Relaxed structures: Pnma TiSi(110) on Fm-3m TiN(100)

3 cells of TiSi(110) on 12 of TiN(100), with [1-11] along [011]; the film is strained by +1.5% and −4.9% in the plane and +0.9% along its normal. The learned potential PET-MAD placed the film on the substrate, for up to three pairs of terminations. DFT then relaxed up to 6 Å on each side of the interface, with the rest of the substrate held and the rest of the film rigid, and the same atoms of each slab alone.

The interface (72 N, 48 Si and 120 Ti atoms), relaxed in r2SCAN+rVV10:
240
Lattice="8.9787 0 0 0 11.9716 0 0 0 38.4" pbc="T T F"
N 0.001 0 6.997
N 2.994 0 6.997
N 5.987 0 6.997
N 0.001 2.993 6.997
N 2.994 2.993 6.997
N 5.987 2.993 6.997
N 0.001 5.985 6.997
N 2.994 5.985 6.997
N 5.987 5.985 6.997
N 0.001 8.978 6.997
N 2.994 8.978 6.997
N 5.987 8.978 6.997
Ti 1.496 1.494 7.179
Ti 4.489 1.494 7.179
Ti 7.482 1.494 7.179
Ti 1.496 4.487 7.179
Ti 4.489 4.487 7.179
Ti 7.482 4.487 7.179
Ti 1.496 7.48 7.179
Ti 4.489 7.48 7.179
Ti 7.482 7.48 7.179
Ti 1.496 10.473 7.179
Ti 4.489 10.473 7.179
Ti 7.482 10.473 7.179
N 1.496 1.495 9.16
N 4.489 1.495 9.16
N 7.482 1.495 9.16
Ti 2.991 2.991 9.18
Ti 5.984 2.991 9.18
Ti 8.976 2.991 9.18
N 1.496 4.488 9.16
N 4.489 4.488 9.16
N 7.482 4.488 9.16
Ti 2.991 5.984 9.18
Ti 5.984 5.984 9.18
Ti 8.976 5.984 9.18
N 1.496 7.48 9.16
N 4.489 7.48 9.16
N 7.482 7.48 9.16
Ti 2.991 8.977 9.18
Ti 5.984 8.977 9.18
Ti 8.976 8.977 9.18
N 1.496 10.473 9.16
N 4.489 10.473 9.16
N 7.482 10.473 9.16
Ti 2.991 11.97 9.18
Ti 5.984 11.97 9.18
Ti 8.976 11.97 9.18
Ti 1.494 1.496 11.26
Ti 4.487 1.496 11.26
Ti 7.48 1.496 11.26
N -0.001 2.992 11.29
N 2.992 2.992 11.29
N 5.985 2.992 11.29
Ti 1.494 4.489 11.26
Ti 4.487 4.489 11.26
Ti 7.48 4.489 11.26
N -0.001 5.984 11.29
N 2.992 5.984 11.29
N 5.985 5.984 11.29
Ti 1.494 7.482 11.26
Ti 4.487 7.482 11.26
Ti 7.48 7.482 11.26
N -0.001 8.977 11.29
N 2.992 8.977 11.29
N 5.985 8.977 11.29
Ti 1.494 10.475 11.26
Ti 4.487 10.475 11.26
Ti 7.48 10.475 11.26
N -0.001 11.97 11.29
N 2.992 11.97 11.29
N 5.985 11.97 11.29
Ti 2.994 0 13.405
Ti 8.973 0.001 13.417
N 1.499 1.491 13.39
N 4.487 1.495 13.385
N 7.484 1.491 13.361
Ti 0.002 2.983 13.407
Ti 2.989 2.991 13.405
Ti 5.993 2.984 13.4
N 1.495 4.487 13.352
N 4.49 4.487 13.356
N 7.482 4.49 13.363
Ti 0.004 5.984 13.403
Ti 2.99 5.986 13.387
Ti 5.983 5.995 13.402
N 1.492 7.488 13.358
N 4.489 7.485 13.354
N 7.483 7.484 13.383
Ti 2.997 8.985 13.405
Ti 5.985 8.986 13.398
Ti 8.969 8.989 13.4
N 1.495 10.479 13.396
N 4.487 10.479 13.368
N 7.483 10.475 13.379
Ti 5.989 11.961 13.412
Ti 1.5 4.48 15.449
N 2.997 0.01 15.521
N 5.992 0.001 15.543
Ti 1.505 1.483 15.527
Ti 7.496 1.487 15.466
N 0.005 2.992 15.521
N 2.991 2.992 15.482
N 5.993 2.99 15.463
Ti 4.491 4.478 15.464
Ti 7.482 4.514 15.473
N 0.005 5.991 15.486
N 2.989 5.99 15.491
N 5.979 5.989 15.487
Ti 1.483 7.505 15.459
Ti 4.494 7.478 15.454
Ti 7.479 7.481 15.543
N 2.991 8.988 15.516
N 5.985 8.977 15.524
N 8.978 8.983 15.523
Ti 4.486 10.485 15.487
Ti 7.496 10.451 15.501
N 0.002 11.97 15.536
Ti 4.483 1.512 15.555
Ti 1.495 10.497 15.577
Ti 0 3.002 17.541
Ti 6.116 2.989 17.483
Ti 2.915 3.075 17.53
N 4.475 4.499 17.541
Ti 0.117 5.96 17.496
Ti 2.97 5.986 17.542
Ti 5.854 5.972 17.521
N 1.532 7.468 17.511
N 4.448 7.461 17.544
Ti 3.037 8.922 17.525
N 4.512 10.477 17.542
Ti 3.057 0.057 17.622
Ti 8.931 0.062 17.62
N 7.49 1.516 17.564
N 1.481 4.506 17.553
N 7.514 4.499 17.636
N 7.471 7.398 17.641
Ti 5.95 9 17.622
Ti 8.951 8.96 17.623
N 7.446 10.433 17.637
Ti 6.017 11.931 17.561
N 4.546 1.617 17.67
N 1.511 10.507 17.672
N 1.492 1.539 17.754
Ti 7.463 6.871 19.638
Ti 4.591 2.449 19.685
Ti 1.528 10.555 19.69
Si 6.643 4.257 19.85
Si 0.737 8.186 20
Si 3.707 0.093 20.066
Ti 1.589 1.56 20.089
Si 2.651 4.071 20.121
Si 8.533 0.042 20.223
Si 5.442 8.122 20.163
Ti 7.552 9.593 20.631
Ti 4.616 5.616 20.689
Ti 7.532 2.179 21.153
Si 0.579 3.696 21.216
Ti 1.538 6.107 21.193
Si 3.458 7.745 21.34
Ti 4.513 10.124 21.321
Si 6.429 11.779 21.27
Si 5.478 3.437 21.837
Si 8.459 7.406 21.866
Si 2.414 11.414 21.877
Ti 7.593 5.035 22.17
Ti 4.517 1.118 22.3
Ti 1.543 9.07 22.299
Ti 3.099 3.673 22.706
Ti 6.053 7.662 22.686
Ti 0.044 11.652 22.727
Si 2.102 1.389 23.077
Si 5.189 5.34 23.145
Si 8.129 9.333 23.142
Si 7.022 1.016 23.369
Si 1.054 4.962 23.371
Si 4.033 8.96 23.431
Ti 0.055 2.578 23.776
Ti 3.077 6.549 23.783
Ti 6.061 10.566 23.78
Ti 6.067 3.128 24.326
Ti 0.085 7.111 24.322
Ti 3.068 11.116 24.323
Si 5.087 0.678 24.721
Si 8.083 4.675 24.696
Si 2.09 8.644 24.729
Si 0.995 0.402 25.005
Si 3.989 4.379 25.01
Si 6.975 8.367 25.009
Ti 3.088 2.046 25.433
Ti 6.081 6.036 25.433
Ti 0.096 10.027 25.433
Ti 7.579 0.659 25.89
Ti 1.594 4.649 25.89
Ti 4.586 8.64 25.89
Si 0.713 2.314 26.323
Si 3.706 6.305 26.323
Si 6.699 10.295 26.323
Si 5.593 2.017 26.584
Si 8.586 6.008 26.584
Si 2.6 9.998 26.584
Ti 7.614 3.553 26.965
Ti 1.628 7.543 26.965
Ti 4.621 11.534 26.965
Ti 1.619 0.107 27.52
Ti 4.612 4.097 27.52
Ti 7.605 8.088 27.52
Si 3.657 1.676 27.91
Si 6.65 5.667 27.91
Si 0.664 9.657 27.91
Si 8.532 1.321 28.147
Si 2.546 5.312 28.147
Si 5.539 9.303 28.147
Ti 1.667 2.993 28.626
Ti 4.66 6.984 28.626
Ti 7.653 10.974 28.626
Ti 6.157 1.596 29.032
Ti 0.171 5.587 29.032
Ti 3.164 9.577 29.032
Si 8.223 3.25 29.419
Si 2.237 7.24 29.419
Si 5.23 11.231 29.419
Si 4.207 2.873 29.997
Si 7.2 6.864 29.997
Si 1.214 10.854 29.997
Ti 3.173 0.497 30.092
Ti 6.166 4.488 30.092
Ti 0.18 8.478 30.092
Ti 0.172 1.079 30.584
Ti 3.165 5.069 30.584
Ti 6.158 9.06 30.584
Si 2.202 2.593 31.228
Si 5.194 6.584 31.228
Si 8.187 10.574 31.228
Si 7.181 2.505 31.436
Si 1.195 6.495 31.436
Si 4.188 10.486 31.436
Ti 6.243 0.115 31.487
Ti 0.257 4.106 31.487
Ti 3.25 8.097 31.487

The strained slab of Pnma TiSi(110) alone (48 Si and 48 Ti atoms), relaxed in r2SCAN+rVV10:
96
Lattice="8.9787 0 0 0 11.9716 0 0 0 25.6" pbc="T T F"
Ti 4.513 2.584 6.935
Ti 7.506 6.575 6.935
Ti 1.52 10.566 6.935
Si 3.599 0.172 7.002
Si 6.592 4.162 7.002
Si 0.606 8.153 7.002
Si 8.575 0.111 7.216
Si 2.589 4.101 7.216
Si 5.582 8.092 7.216
Ti 1.621 1.597 7.836
Ti 4.614 5.587 7.836
Ti 7.607 9.578 7.836
Ti 7.603 2.2 8.346
Ti 1.617 6.19 8.346
Ti 4.61 10.181 8.346
Si 0.592 3.797 8.457
Si 3.585 7.787 8.457
Si 6.578 11.778 8.457
Si 5.532 3.433 9.02
Si 8.525 7.424 9.02
Si 2.539 11.415 9.02
Ti 4.603 1.103 9.382
Ti 7.596 5.094 9.382
Ti 1.61 9.085 9.382
Ti 3.123 3.679 9.834
Ti 6.116 7.67 9.834
Ti 0.13 11.661 9.834
Si 2.22 1.363 10.299
Si 5.213 5.353 10.299
Si 8.206 9.344 10.299
Si 7.098 1.015 10.534
Si 1.113 5.005 10.534
Si 4.105 8.996 10.534
Ti 0.143 2.586 10.928
Ti 3.136 6.577 10.928
Ti 6.129 10.567 10.928
Ti 6.131 3.135 11.472
Ti 0.145 7.125 11.472
Ti 3.138 11.116 11.472
Si 5.152 0.685 11.853
Si 8.145 4.675 11.853
Si 2.159 8.666 11.853
Si 1.052 0.391 12.154
Si 4.045 4.381 12.154
Si 7.038 8.372 12.154
Ti 3.157 2.048 12.576
Ti 6.15 6.039 12.576
Ti 0.164 10.029 12.576
Ti 7.648 0.661 13.033
Ti 1.662 4.652 13.033
Ti 4.655 8.642 13.033
Si 0.781 2.317 13.466
Si 3.774 6.307 13.466
Si 6.767 10.298 13.466
Si 5.662 2.019 13.728
Si 8.655 6.01 13.728
Si 2.669 10.001 13.728
Ti 7.683 3.555 14.108
Ti 1.697 7.545 14.108
Ti 4.69 11.536 14.108
Ti 1.688 0.109 14.664
Ti 4.681 4.1 14.664
Ti 7.673 8.09 14.664
Si 3.726 1.678 15.054
Si 6.718 5.669 15.054
Si 0.733 9.66 15.054
Si 8.6 1.324 15.291
Si 2.615 5.314 15.291
Si 5.607 9.305 15.291
Ti 1.736 2.996 15.77
Ti 4.729 6.986 15.77
Ti 7.721 10.977 15.77
Ti 6.226 1.599 16.176
Ti 0.24 5.589 16.176
Ti 3.233 9.58 16.176
Si 8.292 3.252 16.562
Si 2.306 7.243 16.562
Si 5.299 11.233 16.562
Si 4.276 2.876 17.141
Si 7.269 6.866 17.141
Si 1.283 10.857 17.141
Ti 3.242 0.5 17.236
Ti 6.235 4.49 17.236
Ti 0.249 8.481 17.236
Ti 0.241 1.081 17.728
Ti 3.234 5.072 17.728
Ti 6.226 9.062 17.728
Si 2.27 2.596 18.372
Si 5.263 6.586 18.372
Si 8.256 10.577 18.372
Ti 6.312 0.118 18.631
Si 7.25 2.507 18.58
Ti 0.326 4.109 18.631
Si 1.264 6.498 18.58
Ti 3.319 8.099 18.631
Si 4.257 10.488 18.58

The interface (72 N, 48 Si and 120 Ti atoms), relaxed in r2SCAN+rVV10:
240
Lattice="8.9787 0 0 0 11.9716 0 0 0 38.4" pbc="T T F"
N 0.001 0 6.871
N 2.994 0 6.871
N 5.987 0 6.871
N 0.001 2.993 6.871
N 2.994 2.993 6.871
N 5.987 2.993 6.871
N 0.001 5.985 6.871
N 2.994 5.985 6.871
N 5.987 5.985 6.871
N 0.001 8.978 6.871
N 2.994 8.978 6.871
N 5.987 8.978 6.871
Ti 1.496 1.494 7.053
Ti 4.489 1.494 7.053
Ti 7.482 1.494 7.053
Ti 1.496 4.487 7.053
Ti 4.489 4.487 7.053
Ti 7.482 4.487 7.053
Ti 1.496 7.48 7.053
Ti 4.489 7.48 7.053
Ti 7.482 7.48 7.053
Ti 1.496 10.473 7.053
Ti 4.489 10.473 7.053
Ti 7.482 10.473 7.053
N 1.496 1.495 9.034
N 4.489 1.495 9.034
N 7.482 1.495 9.034
N 1.496 4.488 9.034
N 4.489 4.488 9.034
N 7.482 4.488 9.034
N 1.496 7.48 9.034
N 4.489 7.48 9.034
N 7.482 7.48 9.034
N 1.496 10.473 9.034
N 4.489 10.473 9.034
N 7.482 10.473 9.034
Ti 2.991 2.991 9.054
Ti 5.984 2.991 9.054
Ti 8.976 2.991 9.054
Ti 2.991 5.984 9.054
Ti 5.984 5.984 9.054
Ti 8.976 5.984 9.054
Ti 2.991 8.977 9.054
Ti 5.984 8.977 9.054
Ti 8.976 8.977 9.054
Ti 2.991 11.97 9.054
Ti 5.984 11.97 9.054
Ti 8.976 11.97 9.054
Ti 1.494 1.496 11.134
Ti 4.487 1.496 11.134
Ti 7.48 1.496 11.134
Ti 1.494 4.489 11.134
Ti 4.487 4.489 11.134
Ti 7.48 4.489 11.134
Ti 1.494 7.482 11.134
Ti 4.487 7.482 11.134
Ti 7.48 7.482 11.134
Ti 1.494 10.475 11.134
Ti 4.487 10.475 11.134
Ti 7.48 10.475 11.134
N -0.001 2.992 11.164
N 2.992 2.992 11.164
N 5.985 2.992 11.164
N -0.001 5.984 11.164
N 2.992 5.984 11.164
N 5.985 5.984 11.164
N -0.001 8.977 11.164
N 2.992 8.977 11.164
N 5.985 8.977 11.164
N -0.001 11.97 11.164
N 2.992 11.97 11.164
N 5.985 11.97 11.164
N 1.5 4.492 13.246
N 1.501 7.482 13.239
N 7.48 7.482 13.235
N 1.49 10.48 13.228
N 4.49 10.478 13.216
N 7.482 10.484 13.246
Ti 2.994 0.018 13.278
Ti 5.971 0.011 13.268
N 1.491 1.507 13.267
N 4.495 1.504 13.265
N 7.481 1.499 13.26
Ti 0.001 3.009 13.273
Ti 3.004 2.972 13.288
Ti 5.977 3.009 13.289
N 4.486 4.492 13.274
N 7.482 4.488 13.271
Ti 3 5.974 13.258
Ti 6.003 5.979 13.282
Ti 8.962 6 13.269
N 4.488 7.476 13.251
Ti 2.982 8.998 13.259
Ti 5.996 8.965 13.266
Ti 8.974 8.97 13.27
Ti 0.015 11.968 13.278
Ti 1.512 4.511 15.333
Ti 1.506 7.486 15.344
Ti 4.488 7.481 15.345
Ti 7.476 7.49 15.331
N 2.986 8.986 15.344
Ti 1.504 10.491 15.314
Ti 4.485 10.459 15.29
N 5.981 11.97 15.34
N 0.005 0.003 15.372
N 2.988 0.017 15.406
Ti 1.479 1.521 15.441
Ti 4.509 1.503 15.397
Ti 7.491 1.497 15.364
N 0.002 3 15.364
N 3.001 2.992 15.42
N 5.979 3.006 15.45
Ti 4.479 4.502 15.444
Ti 7.49 4.496 15.425
N 3.002 5.999 15.373
N 5.989 5.985 15.424
N 8.968 6.005 15.385
N 5.992 8.984 15.351
N 8.976 8.989 15.385
Ti 7.472 10.488 15.393
N 1.467 4.558 17.331
N 7.469 1.491 17.399
Ti 8.922 3.12 17.419
N 4.519 7.545 17.448
Ti 0.008 8.971 17.439
Ti 6.003 8.953 17.364
Ti 2.964 9.087 17.356
N 4.468 10.446 17.364
Ti 0.094 11.874 17.399
Ti 5.853 11.905 17.356
Ti 3.042 2.866 17.508
Ti 6.005 3.021 17.549
N 4.481 4.499 17.529
Ti 6.081 5.984 17.526
Ti 2.898 6.092 17.467
Ti 8.965 6.124 17.47
N 7.48 7.537 17.466
N 1.483 7.571 17.485
N 1.498 10.467 17.463
N 7.437 10.453 17.526
Ti 3 11.927 17.481
N 1.449 1.49 17.599
N 7.511 4.551 17.648
N 4.525 1.445 17.662
Si 7.538 0.873 19.123
Si 1.556 4.326 19.16
Si 4.29 7.464 19.271
Ti 4.016 4.809 19.455
Ti 0.912 1.942 19.595
Ti 6.946 10.498 19.576
Ti 5.083 1.071 19.913
Ti 8.097 4.852 19.897
Ti 2.277 8.737 20.143
Si 4.374 10.532 20.167
Si 1.313 6.371 20.302
Si 6.123 6.275 20.434
Si 7.303 2.634 20.451
Si 3.198 2.447 20.624
Si 0.329 10.222 20.561
Ti 8.249 7.766 21.026
Ti 2.38 11.792 21.134
Ti 5.289 3.824 21.349
Ti 5.282 8.432 21.508
Ti 8.271 0.346 21.613
Ti 2.184 4.368 21.797
Si 4.226 5.95 21.954
Si 7.354 9.87 21.993
Si 1.337 1.875 22.079
Si 6.176 1.594 22.294
Si 0.101 5.614 22.26
Si 3.236 9.622 22.284
Ti 8.294 3.254 22.733
Ti 2.234 7.279 22.721
Ti 5.307 11.24 22.674
Ti 6.72 5.881 23.14
Ti 3.794 1.873 23.166
Ti 0.816 9.847 23.163
Si 8.84 7.524 23.584
Si 2.91 11.508 23.622
Si 5.917 3.514 23.68
Si 4.753 7.266 23.847
Si 1.788 3.221 23.947
Si 7.774 11.21 23.883
Ti 0.816 0.768 24.311
Ti 3.826 4.788 24.287
Ti 6.789 8.769 24.279
Ti 6.754 1.337 24.807
Ti 0.768 5.327 24.807
Ti 3.761 9.318 24.807
Si 8.782 2.872 25.21
Si 2.796 6.862 25.21
Si 5.789 10.853 25.21
Si 4.694 2.567 25.493
Si 7.687 6.558 25.493
Si 1.702 10.548 25.493
Ti 3.816 0.233 25.923
Ti 6.809 4.223 25.923
Ti 0.823 8.214 25.923
Ti 2.313 2.834 26.36
Ti 5.306 6.824 26.36
Ti 8.299 10.815 26.36
Si 1.434 0.504 26.792
Si 4.426 4.494 26.792
Si 7.419 8.485 26.792
Si 6.325 0.217 27.061
Si 0.339 4.207 27.061
Si 3.332 8.198 27.061
Ti 8.355 1.74 27.496
Ti 2.369 5.73 27.496
Ti 5.362 9.721 27.496
Ti 5.337 2.296 28.006
Ti 8.33 6.286 28.006
Ti 2.344 10.277 28.006
Si 7.381 3.862 28.376
Si 1.395 7.853 28.376
Si 4.388 11.843 28.376
Si 3.263 3.538 28.656
Si 6.256 7.528 28.656
Si 0.27 11.519 28.656
Ti 2.377 1.196 29.076
Ti 5.37 5.187 29.076
Ti 8.363 9.178 29.076
Ti 0.893 3.764 29.471
Ti 3.886 7.754 29.471
Ti 6.879 11.745 29.471
Si 8.959 1.413 30.095
Si 2.973 5.403 30.095
Si 5.966 9.394 30.095
Si 4.943 1.016 30.473
Ti 6.855 2.668 30.512
Si 7.936 5.006 30.473
Ti 0.869 6.659 30.512
Si 1.95 8.997 30.473
Ti 3.862 10.649 30.512
Ti 3.974 3.221 31.038
Ti 6.967 7.211 31.038
Ti 0.981 11.202 31.038
Si 2.902 0.905 31.634
Si 5.895 4.895 31.634
Si 8.888 8.886 31.634

The strained slab of Pnma TiSi(110) alone (48 Si and 48 Ti atoms), relaxed in r2SCAN+rVV10:
96
Lattice="8.9787 0 0 0 11.9716 0 0 0 25.6" pbc="T T F"
Si 7.774 0.609 6.513
Si 1.789 4.599 6.513
Si 4.781 8.59 6.513
Ti 0.721 2.311 7.114
Ti 3.714 6.301 7.114
Ti 6.707 10.292 7.114
Ti 5.297 0.893 7.583
Ti 8.29 4.884 7.583
Ti 2.304 8.874 7.583
Si 7.268 2.587 7.669
Si 1.282 6.578 7.669
Si 4.275 10.568 7.669
Si 3.26 2.307 7.957
Si 6.253 6.298 7.957
Si 0.267 10.288 7.957
Ti 5.318 3.855 8.592
Ti 8.312 7.845 8.592
Ti 2.326 11.836 8.592
Ti 8.318 0.434 9.073
Ti 2.332 4.425 9.074
Ti 5.325 8.415 9.073
Si 1.384 1.955 9.471
Si 4.377 5.945 9.471
Si 7.37 9.936 9.471
Si 6.253 1.681 9.754
Si 0.267 5.672 9.754
Si 3.26 9.662 9.754
Ti 8.343 3.314 10.13
Ti 2.357 7.304 10.13
Ti 5.35 11.295 10.129
Ti 3.85 1.924 10.584
Ti 6.843 5.915 10.584
Ti 0.858 9.905 10.584
Si 5.955 3.585 11.062
Si 8.948 7.575 11.062
Si 2.962 11.566 11.062
Si 1.851 3.293 11.328
Si 4.844 7.284 11.328
Si 7.837 11.274 11.328
Ti 0.881 0.83 11.727
Ti 3.873 4.821 11.727
Ti 6.867 8.811 11.727
Ti 6.826 1.384 12.242
Ti 0.84 5.374 12.242
Ti 3.833 9.365 12.242
Si 8.854 2.919 12.645
Si 2.868 6.909 12.645
Si 5.861 10.9 12.645
Si 4.766 2.614 12.928
Si 7.759 6.605 12.928
Si 1.773 10.596 12.928
Ti 3.887 0.28 13.358
Ti 6.88 4.27 13.358
Ti 0.894 8.261 13.358
Ti 2.385 2.881 13.794
Ti 5.378 6.872 13.794
Ti 8.371 10.862 13.794
Si 1.505 0.551 14.227
Si 4.498 4.542 14.227
Si 7.491 8.532 14.227
Si 6.396 0.264 14.495
Si 0.411 4.254 14.495
Si 3.404 8.245 14.495
Ti 8.427 1.787 14.931
Ti 2.441 5.778 14.931
Ti 5.434 9.768 14.931
Ti 5.408 2.343 15.441
Ti 8.401 6.333 15.441
Ti 2.415 10.324 15.441
Si 7.452 3.909 15.81
Si 1.467 7.9 15.81
Si 4.46 11.89 15.81
Si 3.334 3.585 16.09
Si 6.327 7.575 16.09
Si 0.342 11.566 16.09
Ti 2.449 1.244 16.511
Ti 5.442 5.234 16.511
Ti 8.435 9.225 16.511
Ti 0.964 3.811 16.906
Ti 3.957 7.801 16.906
Ti 6.95 11.792 16.906
Si 0.052 1.46 17.53
Si 3.045 5.45 17.53
Si 6.037 9.441 17.53
Si 5.015 1.063 17.908
Ti 6.926 2.716 17.947
Si 8.008 5.054 17.908
Ti 0.941 6.706 17.947
Si 2.022 9.044 17.908
Ti 3.933 10.697 17.947
Ti 4.046 3.268 18.473
Ti 7.039 7.259 18.473
Ti 1.053 11.249 18.473
Si 2.974 0.952 19.069
Si 5.967 4.942 19.069
Si 8.96 8.933 19.069
